Relaxed surfaces of PbNb2O6 (P-31c)

Miller indices refer to the conventional cell with roughly a = 5.3 Å, c = 10.6 Å. A slab's termination, or an adsorbate's site, needn't be the most stable one. Unless it was free, the lattice is the bulk crystal's, which may come from another functional.

A (0001) slab (8 Nb, 24 O and 4 Pb atoms), relaxed in r2SCAN:
36
Lattice="5.3376 0 0 0 9.245 0 0 0 25.3846" pbc="T T F"
Pb 5.296 9.243 7.809
O 0.577 4.622 8.835
O 3.777 2.639 8.875
O 3.78 6.606 8.874
O 3.408 0 9.045
O 0.988 1.57 9.058
O 0.988 7.675 9.059
Nb 5.327 3.105 9.864
Nb 5.327 6.137 9.869
Nb 2.756 1.564 10.2
Nb 2.756 7.68 10.195
O 1.692 2.966 11.022
O 4.645 4.621 10.994
O 1.693 6.277 11.021
O 4.321 1.919 11.227
O 4.32 7.323 11.228
O 2.218 9.244 11.259
Pb 2.766 4.622 12.507
Pb 5.24 0 12.878
O 0.451 4.621 14.125
O 3.687 2.701 14.157
O 3.685 6.542 14.158
O 0.976 1.654 14.364
O 0.976 7.589 14.363
O 3.361 9.244 14.39
Nb 5.251 3.058 15.19
Nb 5.251 6.186 15.185
Nb 2.679 1.515 15.516
Nb 2.68 7.728 15.521
O 1.681 3.052 16.325
O 4.598 4.622 16.339
O 1.681 6.192 16.326
O 2.092 0 16.549
O 4.227 1.984 16.511
O 4.229 7.262 16.51
Pb 2.71 4.621 17.576

A (0001) slab (4 Nb, 12 O and 2 Pb atoms), relaxed in r2SCAN with the first 6 atoms held:
18
Lattice="5.3376 0 0 -2.6688 4.6225 0 0 0 23.8334" pbc="T T F"
Nb 0 3.082 9.847
Nb 2.669 1.541 10.235
O -1.009 1.776 11.141
O 1.635 2.861 11.141
O -0.626 4.608 11.141
Pb 0 0 12.692
Pb 0 0 7.723
O 3.39 0.005 8.853
O 0.978 1.684 8.853
O 3.639 2.933 8.853
O 3.35 0.004 13.827
O 0.997 1.72 13.827
O 3.66 2.899 13.827
Nb 0 3.082 15.037
Nb 2.669 1.541 15.061
O -1.013 1.761 15.982
O 1.65 2.865 15.982
O -0.637 4.619 15.982
